Relaxed structures: P63/mmc Nb2AlC(10-10) on Im-3m W(110)

1 cell of Nb2AlC(10-10) on 6 of W(110), with [1-210] along [001]; the film is strained by +2.0% and −3.7% in the plane and +1.4% along its normal. The learned potential PET-MAD placed the film on the substrate, for up to three pairs of terminations. DFT then relaxed up to 6 Å on each side of the interface, with the rest of the substrate held and the rest of the film rigid, and the same atoms of each slab alone.

The interface (10 Al, 10 C, 20 Nb and 36 W atoms), relaxed in r2SCAN+rVV10:
76
Lattice="1.8238 2.5792 0 -10.9426 7.7376 0 0 0 40.32" pbc="T T F"
W -1.823 1.292 7.33
W 0.913 1.292 7.33
W -5.47 3.871 7.33
W -2.735 3.871 7.33
W -9.118 6.451 7.33
W -6.382 6.451 7.33
W 0.001 0.001 9.481
W -3.646 2.58 9.481
W -0.911 2.58 9.481
W -7.294 5.16 9.481
W -4.558 5.16 9.481
W -8.206 7.739 9.481
W -1.824 1.29 11.709
W 0.912 1.29 11.709
W -5.471 3.869 11.709
W -2.736 3.869 11.709
W -9.119 6.448 11.709
W -6.383 6.448 11.709
W -4.544 5.147 13.928
W -7.296 5.159 13.915
W -8.223 7.749 13.928
W -0.029 0.02 13.964
W -3.619 2.559 13.963
W -0.912 2.579 13.977
W -5.437 3.844 16.127
W -6.384 6.448 16.111
W -7.331 9.052 16.129
W 0.883 1.31 16.213
W -2.709 3.849 16.209
W -0.001 3.868 16.321
W -5.471 7.737 18.241
W -4.571 5.166 18.312
W -8.196 7.729 18.314
W -3.634 2.57 18.482
W 1.807 2.591 18.489
W -0.915 2.584 18.662
C -3.096 4.123 19.953
C -9.658 8.764 19.957
Al -6.381 6.446 20.378
Nb -3.63 6.435 20.51
Nb -7.307 9.035 20.51
Nb -0.155 0.111 21.599
Nb -1.664 5.043 21.596
Al -5.469 7.735 22.511
Al -0.91 2.577 22.672
Nb -4.605 5.187 22.852
Nb -8.158 7.704 22.852
C -2.621 5.72 23.579
C -10.141 7.173 23.579
Nb 0.806 1.366 24.496
Nb -2.626 3.789 24.495
Al -6.38 6.446 24.729
Al -1.822 1.289 25.404
Nb -9.041 6.405 25.405
Nb -3.72 6.486 25.407
C -3.646 4.511 26.312
C -9.117 8.38 26.311
Nb -3.571 2.535 27.215
Nb 1.75 2.616 27.219
Al -7.291 5.161 27.222
Nb -4.628 5.211 28.083
Nb -8.131 7.682 28.083
Al -0.911 2.577 28.171
C -4.594 3.251 29.008
C -8.167 9.642 29.009
Al -6.378 6.45 29.79
Nb 0.885 1.31 29.932
Nb -2.703 3.848 29.928
Al -1.818 1.291 30.766
Nb -5.582 3.951 30.792
Nb -7.172 8.938 30.788
C -3.812 4.634 31.831
C -8.942 8.257 31.823
Nb -3.661 2.593 32.443
Nb -10.917 7.725 32.44
Al -0.906 2.577 33.099

The strained slab of P63/mmc Nb2AlC(10-10) alone (10 Al, 10 C and 20 Nb atoms), relaxed in r2SCAN+rVV10:
40
Lattice="1.8238 2.5792 0 -10.9426 7.7376 0 0 0 26.88" pbc="T T F"
Al -6.389 6.449 6.363
Nb -3.735 6.506 7.298
Nb -7.22 8.97 7.297
C -3.569 4.453 7.919
C -9.21 8.443 7.918
Nb 1.747 2.631 8.909
Nb -1.76 5.107 8.91
Al -5.478 7.737 9.041
Al -0.918 2.579 9.82
Nb -4.601 5.18 9.855
Nb -8.18 7.715 9.855
C -2.699 5.77 10.733
C -8.258 9.705 10.733
Al -6.39 6.447 11.617
Nb 0.819 1.352 11.657
Nb -2.657 3.805 11.656
Al -0.007 3.87 12.532
Nb -9.05 6.407 12.533
Nb -3.729 6.488 12.535
C -3.654 4.512 13.44
C -9.126 8.381 13.439
Nb -3.58 2.537 14.343
Nb 1.741 2.618 14.347
Al -7.3 5.162 14.351
Nb -4.637 5.212 15.212
Nb -8.14 7.684 15.211
Al -0.92 2.578 15.299
C -2.78 5.831 16.136
C -8.176 9.643 16.137
Al -6.387 6.451 16.918
Nb 0.876 1.311 17.06
Nb -2.712 3.849 17.057
Al -1.827 1.293 17.895
Nb -3.767 6.531 17.921
Nb -7.181 8.94 17.916
C -3.821 4.635 18.959
C -8.951 8.258 18.951
Nb -1.846 5.173 19.571
Nb -10.926 7.726 19.569
Al -0.915 2.579 20.227
